Relaxed structures: Fm-3m TiN(100) on Fm-3m Au(111)

5 cells of TiN(100) on 6 of Au(111), with [011] along [10-1]; the film is strained by +0.9% and −2.9% in the plane and +0.5% along its normal. The learned potential PET-MAD placed the film on the substrate, for up to three pairs of terminations. DFT then relaxed up to 6 Å on each side of the interface, with the rest of the substrate held and the rest of the film rigid, and the same atoms of each slab alone.

The interface (30 Au, 30 N and 30 Ti atoms), relaxed in r2SCAN+rVV10:
90
Lattice="2.9074 0 0 0 15.107 0 0 0 36" pbc="T T F"
Au 0.002 1.676 6.505
Au 1.455 4.194 6.505
Au 0.002 6.712 6.505
Au 1.455 9.229 6.505
Au 0.002 11.747 6.505
Au 1.455 14.265 6.505
Au 1.454 2.514 8.933
Au 0 5.032 8.933
Au 1.454 7.55 8.933
Au 0 10.067 8.933
Au 1.454 12.585 8.933
Au 0 15.103 8.933
Au 1.454 0.839 11.304
Au 0 3.357 11.304
Au 1.454 5.875 11.304
Au 0 8.393 11.304
Au 1.454 10.911 11.304
Au 0 13.428 11.304
Au 0 1.655 13.636
Au 2.907 6.684 13.638
Au 0 11.723 13.638
Au 1.454 4.175 13.667
Au 1.454 9.214 13.664
Au 1.454 14.248 13.655
Au 1.452 7.495 16.025
Au 1.453 12.583 16.045
Au 1.453 2.431 16.051
Au 0.001 4.938 16.098
Au 0.002 10.063 16.095
Au 0.001 15.065 16.082
Ti 1.436 1.408 18.799
N 2.89 2.914 18.845
Ti 1.436 4.416 18.781
N 2.889 5.941 18.834
Ti 1.435 7.447 18.803
N 2.889 8.951 18.836
Ti 1.437 10.475 18.776
N 2.889 11.98 18.846
Ti 1.435 13.487 18.801
N 2.889 15 18.808
N 1.436 1.405 20.866
Ti 2.889 2.916 20.913
N 1.436 4.426 20.862
Ti 2.889 5.934 20.913
N 1.436 7.447 20.878
Ti 2.889 8.961 20.912
N 1.436 10.468 20.862
Ti 2.889 11.978 20.913
N 1.436 13.489 20.868
Ti 2.889 15 20.918
Ti 1.436 1.404 22.995
N 2.889 2.916 23.046
Ti 1.436 4.427 22.997
N 2.889 5.937 23.044
Ti 1.436 7.448 22.997
N 2.889 8.958 23.045
Ti 1.436 10.467 22.997
N 2.889 11.979 23.046
Ti 1.436 13.49 22.995
N 2.889 15 23.041
N 1.437 1.404 25.123
N 1.437 4.426 25.123
N 1.437 7.447 25.123
N 1.437 10.469 25.123
N 1.437 13.49 25.123
Ti 2.889 2.916 25.153
Ti 2.889 5.938 25.153
Ti 2.889 8.959 25.153
Ti 2.889 11.98 25.153
Ti 2.889 15.002 25.153
Ti 1.435 1.404 27.239
Ti 1.435 4.425 27.239
Ti 1.435 7.446 27.239
Ti 1.435 10.468 27.239
Ti 1.435 13.489 27.239
N 2.891 2.914 27.259
N 2.891 5.936 27.259
N 2.891 8.957 27.259
N 2.891 11.979 27.259
N 2.891 15 27.259
Ti 2.891 2.914 29.249
Ti 2.891 5.935 29.249
Ti 2.891 8.957 29.249
Ti 2.891 11.978 29.249
Ti 2.891 14.999 29.249
N 1.438 1.405 29.441
N 1.438 4.427 29.441
N 1.438 7.448 29.441
N 1.438 10.469 29.441
N 1.438 13.491 29.441

The strained slab of Fm-3m TiN(100) alone (30 N and 30 Ti atoms), relaxed in r2SCAN+rVV10:
60
Lattice="2.9074 0 0 0 15.107 0 0 0 24" pbc="T T F"
N 2.89 2.918 6.652
N 2.89 5.939 6.652
N 2.89 8.961 6.651
N 2.89 11.982 6.651
N 2.89 15.003 6.651
Ti 1.436 1.407 6.834
Ti 1.436 4.429 6.834
Ti 1.436 7.45 6.834
Ti 1.436 10.471 6.834
Ti 1.436 13.493 6.834
N 1.436 1.407 8.812
N 1.436 4.429 8.812
N 1.436 7.45 8.812
N 1.436 10.472 8.812
N 1.436 13.493 8.812
Ti 2.89 2.918 8.858
Ti 2.89 5.939 8.858
Ti 2.89 8.961 8.858
Ti 2.89 11.982 8.858
Ti 2.89 15.004 8.858
Ti 1.437 1.407 10.902
Ti 1.437 4.429 10.902
Ti 1.436 7.451 10.902
Ti 1.436 10.472 10.902
Ti 1.437 13.493 10.902
N 2.89 2.918 10.971
N 2.89 5.94 10.971
N 2.89 8.961 10.971
N 2.89 11.982 10.971
N 2.89 15.004 10.971
N 1.437 1.407 13.047
N 1.437 4.428 13.047
N 1.437 7.45 13.047
N 1.437 10.471 13.047
N 1.437 13.493 13.047
Ti 2.889 2.919 13.077
Ti 2.889 5.94 13.077
Ti 2.889 8.962 13.077
Ti 2.889 11.983 13.077
Ti 2.889 15.005 13.077
Ti 1.435 1.406 15.163
N 2.891 2.917 15.184
Ti 1.435 4.428 15.163
N 2.891 5.939 15.184
Ti 1.435 7.449 15.163
N 2.891 8.96 15.184
Ti 1.435 10.471 15.163
N 2.891 11.982 15.184
Ti 1.435 13.492 15.163
N 2.891 15.003 15.184
Ti 2.891 2.917 17.173
Ti 2.891 5.938 17.173
Ti 2.891 8.959 17.173
Ti 2.891 11.981 17.173
Ti 2.891 15.002 17.173
N 1.438 1.408 17.365
N 1.438 4.429 17.365
N 1.438 7.451 17.365
N 1.438 10.472 17.365
N 1.438 13.494 17.365
